Relaxed point defects in FeMgO2 (Pmma)

Each is one defect in a periodic cell, named by the atoms that it adds and removes. Nearby atoms may have rearranged, and its site needn't be the most stable one. Unless it was free, the lattice is the bulk crystal's, which may come from another functional.

One Fe vacancy (Fe23Mg24O48, net moment 6 μB), relaxed in r2SCAN+U:
95
Lattice="-5.998 -8.6943 0 -5.998 8.6943 0 17.994 0 -9.0447" pbc="T T T"
O 15.001 -2.164 -9.037
Fe 8.917 0 -9.034
O 15.001 2.164 -9.037
O 10.498 0 -7.667
Mg 10.549 -6.568 -7.589
O 10.483 -4.336 -7.638
Mg 13.486 -2.173 -7.56
Mg 7.467 -2.116 -7.583
Mg 7.467 2.116 -7.583
Mg 13.486 2.173 -7.56
O 10.483 4.336 -7.638
Mg 10.549 6.568 -7.589
Mg 10.481 -2.167 -7.528
Mg 10.481 2.167 -7.528
O 7.506 -4.38 -7.412
O 4.336 0 -7.439
O 7.567 0 -7.388
O 13.489 0 -7.397
O 7.506 4.38 -7.412
Fe 6.019 0 -6.142
O 5.991 -6.524 -6.024
Fe 8.995 -4.355 -6.038
Fe 5.996 -4.346 -6.043
O 5.99 -2.159 -6.033
O 8.998 -2.191 -6.023
O 2.984 -2.073 -6.014
Fe 2.971 0 -6.04
Fe 9.016 0 -6.018
Fe 11.963 0 -6.019
O 2.984 2.073 -6.014
O 5.99 2.159 -6.033
O 8.998 2.191 -6.023
Fe 5.996 4.346 -6.043
Fe 8.995 4.355 -6.038
O 5.991 6.524 -6.024
O 4.492 -4.316 -4.639
O -1.482 0 -4.622
O 4.422 0 -4.571
O 4.492 4.316 -4.639
Mg -1.507 -2.176 -4.503
Mg 1.469 -2.18 -4.519
Mg 4.529 -2.18 -4.526
Mg 7.505 -2.176 -4.541
O 1.576 0 -4.474
Mg -1.507 2.176 -4.503
Mg 1.469 2.18 -4.519
Mg 4.529 2.18 -4.526
Mg 7.505 2.176 -4.541
O 1.506 -4.316 -4.405
O 7.48 0 -4.423
O 1.506 4.316 -4.405
O 0.007 -6.524 -3.021
Fe -2.997 -4.355 -3.007
Fe 0.002 -4.346 -3.002
O -3 -2.191 -3.022
O 0.008 -2.159 -3.012
O 3.014 -2.073 -3.031
Fe -5.965 0 -3.025
Fe -3.018 0 -3.027
Fe 3.027 0 -3.005
O 3.014 2.073 -3.031
O -3 2.191 -3.022
O 0.008 2.159 -3.012
Fe 0.002 4.346 -3.002
Fe -2.997 4.355 -3.007
O 0.007 6.524 -3.021
Fe -0.021 0 -2.903
O -1.569 0 -1.657
O -1.508 -4.38 -1.632
O -7.491 0 -1.647
O 1.662 0 -1.606
O -1.508 4.38 -1.632
Mg -4.551 -6.568 -1.456
Mg -7.488 -2.173 -1.485
Mg -4.483 -2.167 -1.517
Mg -1.469 -2.116 -1.461
Mg -1.469 2.116 -1.461
Mg -7.488 2.173 -1.485
Mg -4.483 2.167 -1.517
Mg -4.551 6.568 -1.456
O -4.485 -4.336 -1.407
O -4.5 0 -1.377
O -4.485 4.336 -1.407
O -5.998 -6.438 0
Fe -5.998 -4.34 0
Fe -2.999 -4.347 0
O -9.003 -2.164 -0.007
O -5.998 -2.166 0
Fe -5.998 0 0
Fe -2.919 0 -0.01
O -9.003 2.164 -0.007
O -5.998 2.166 0
Fe -5.998 4.34 0
Fe -2.999 4.347 0
O -5.998 6.438 0
